Relaxed structures from a DFT study of a free-standing (111) film of 5 cation layers cut from cubic (Fm-3m) ZrO2; with 2 H2O taken up on each face per 45 Å² cell

They can include metastable forms, forms that only their symmetry keeps from distorting, and reference structures, such as a clean host or a free molecule. Many lattices were held, and may come from another functional. Learned potentials proposed many of the starting structures, and made any amorphous part.

A film (8 H, 44 O and 20 Zr atoms), relaxed in r2SCAN+rVV10:
72
Lattice="7.1838 0 0 3.5919 6.2214 0 0 0 31.3" pbc="T T F"
H 2.908 1.633 7.004
H 4.716 0.23 7.243
H 7.861 4.941 7.325
O 3.795 1.765 7.353
O 8.639 5.519 7.371
H 3.923 4.48 7.553
O 3.935 4.46 8.515
O 1.754 1.028 8.978
O 5.792 1.201 8.968
O 7.168 4.114 8.994
Zr 3.757 2.09 9.378
Zr 9.117 5.324 9.64
Zr 7.378 2.172 9.677
Zr 5.579 5.29 9.787
O 3.822 0.173 10.21
O 2.228 3.315 10.179
O 5.188 3.223 10.513
O 3.648 6.022 10.584
O 7.433 2.24 11.701
O 5.714 5.326 11.827
O 8.856 5.145 11.959
O 3.529 2.018 12.14
Zr 0.072 0.029 12.633
Zr 5.414 3.152 12.574
Zr 3.707 0.075 12.713
Zr 1.898 3.172 12.665
O 3.796 4.297 13.227
O 5.655 1.167 13.255
O 1.647 0.992 13.547
O 7.086 4.034 13.544
O 2.011 3.229 14.747
O 3.788 0.115 14.756
O 5.209 3.019 15.042
O 10.62 6.123 15.062
Zr 1.77 1.022 15.621
Zr 7.171 4.136 15.593
Zr 5.412 1.051 15.68
Zr 3.604 4.159 15.707
O 7.338 2.172 16.238
O 5.566 5.276 16.258
O 3.394 1.958 16.544
O 8.763 5.066 16.553
O 5.536 1.081 17.753
O 3.689 4.26 17.756
O 1.527 0.907 18.045
O 6.978 3.997 18.073
Zr 3.475 1.999 18.587
Zr 8.876 5.122 18.636
Zr 7.111 2.044 18.667
Zr 5.36 5.143 18.727
O 3.653 0.055 19.16
O 1.918 3.149 19.342
O 5.061 2.968 19.473
O 10.525 6.055 19.599
O 7.126 2.273 20.716
O 5.587 5.071 20.787
O 3.361 1.901 21.09
O 8.547 4.979 21.121
Zr 5.196 3.005 21.513
Zr 10.581 6.122 21.623
Zr 8.841 2.97 21.66
Zr 7.018 6.204 21.922
O 1.391 0.872 22.332
O 5.429 1.045 22.322
O 3.607 4.18 22.306
O 6.84 3.834 22.785
H 6.852 3.815 23.747
O 3.387 0.308 23.947
O 2.135 2.776 23.929
H 2.913 3.354 23.976
H 2.466 1.843 24.058
H 4.275 0.44 24.296

A film (8 H, 44 O and 20 Zr atoms), relaxed in r2SCAN+rVV10:
72
Lattice="7.1838 0 0 3.5919 6.2214 0 0 0 31.4" pbc="T T F"
H 4.715 4.753 6.995
H 6.525 3.35 7.248
H 6.078 1.841 7.324
O 5.6 4.884 7.35
O 6.855 2.418 7.38
H 2.143 1.394 7.559
O 2.155 1.362 8.521
O 5.378 1.02 9.008
O 3.558 4.151 8.985
O 7.598 4.328 8.971
Zr 5.56 5.216 9.373
Zr 7.325 2.228 9.651
Zr 9.183 5.298 9.686
Zr 3.792 2.196 9.798
O 0.442 0.219 10.176
O 5.629 3.303 10.219
O 3.395 0.122 10.521
O 1.855 2.926 10.596
O 9.241 5.368 11.711
O 3.928 2.229 11.836
O 7.063 2.04 11.977
O 5.322 5.143 12.161
Zr 3.617 0.051 12.574
Zr 1.865 3.15 12.644
Zr 0.107 0.073 12.686
Zr 5.51 3.199 12.74
O 2.012 1.201 13.251
O 7.454 4.292 13.25
O 5.281 0.932 13.564
O 3.441 4.106 13.567
O 0.22 0.13 14.763
O 5.598 3.239 14.78
O 8.804 3.019 15.093
O 7 6.129 15.078
Zr 5.351 1.021 15.603
Zr 3.552 4.142 15.63
Zr 1.812 1.055 15.736
Zr 7.209 4.179 15.739
O 3.759 2.179 16.253
O 9.141 5.293 16.261
O 6.955 1.947 16.583
O 5.162 5.065 16.587
O 1.93 1.125 17.795
O 7.318 4.235 17.793
O 5.1 0.885 18.136
O 3.303 3.994 18.119
Zr 7.03 1.998 18.617
Zr 5.237 5.111 18.625
Zr 3.526 2.05 18.796
Zr 8.916 5.162 18.803
O 0.064 0.048 19.25
O 5.453 3.164 19.259
O 8.631 2.925 19.622
O 6.839 6.03 19.624
O 3.627 2.106 20.863
O 9.02 5.217 20.866
O 6.763 1.843 21.254
O 4.964 4.959 21.252
Zr 8.675 2.954 21.626
Zr 6.879 6.066 21.628
Zr 5.206 3.021 21.991
Zr 10.594 6.132 22.009
O 7.14 4.14 22.349
O 1.754 1.03 22.356
O 4.852 0.735 22.784
O 3.053 3.852 22.783
H 4.996 0.838 23.735
H 3.209 3.93 23.734
O 5.274 3.052 23.998
O 10.667 6.165 24.013
H 0.648 0.386 24.405
H 6.029 3.493 24.393

A film (8 H, 44 O and 20 Zr atoms), relaxed in r2SCAN+rVV10:
72
Lattice="7.1838 0 0 3.5919 6.2214 0 0 0 31.7" pbc="T T F"
H 6.472 1.698 7.003
H 6.16 3.966 7.243
H 4.629 4.334 7.325
O 7.029 2.4 7.355
O 5.518 4.719 7.372
H 2.265 1.153 7.554
O 2.252 1.174 8.516
O 5.371 1 8.982
O 3.567 4.144 8.996
O 7.541 4.412 8.968
Zr 7.292 2.203 9.378
Zr 5.589 5.228 9.641
Zr 9.176 5.298 9.679
Zr 3.793 2.181 9.789
O 0.406 0.267 10.177
O 5.666 3.221 10.211
O 1.803 2.877 10.513
O 3.457 0.143 10.588
O 9.262 5.313 11.703
O 3.89 2.283 11.828
O 5.3 5.092 11.967
O 7.112 2.04 12.142
Zr 3.658 0.039 12.635
Zr 1.852 3.106 12.567
Zr 0.116 0.055 12.672
Zr 5.521 3.17 12.724
O 2.039 1.139 13.229
O 7.442 4.307 13.254
O 5.278 0.927 13.551
O 3.448 4.109 13.55
O 0.223 0.126 14.748
O 5.599 3.223 14.765
O 8.813 2.993 15.057
O 7.016 6.122 15.073
Zr 5.364 1.01 15.615
Zr 3.562 4.124 15.591
Zr 1.818 1.041 15.729
Zr 7.224 4.155 15.7
O 9.149 5.269 16.231
O 3.768 2.169 16.254
O 6.973 1.937 16.566
O 5.168 5.054 16.559
O 1.932 1.1 17.782
O 7.334 4.221 17.763
O 5.13 0.844 18.101
O 3.308 4.01 18.113
Zr 7.05 1.994 18.605
Zr 5.25 5.1 18.594
Zr 3.555 2.045 18.791
Zr 8.906 5.131 18.762
O 5.448 3.139 19.117
O 0.099 0.054 19.339
O 8.657 2.906 19.596
O 6.853 6.014 19.598
O 3.681 2.094 20.836
O 9.02 5.181 20.848
O 6.733 1.887 21.195
O 4.984 4.888 21.215
Zr 8.683 2.958 21.611
Zr 6.894 6.046 21.607
Zr 10.641 6.162 21.744
Zr 5.192 3.001 22.137
O 1.725 0.996 22.245
O 7.168 4.14 22.336
O 4.763 0.819 22.792
O 3.093 3.622 22.823
H 5.202 0.539 23.614
H 3.089 4.234 23.585
O 10.513 6.017 23.795
O 5.472 3.152 24.098
H 0.443 0.123 24.358
H 4.814 2.791 24.697
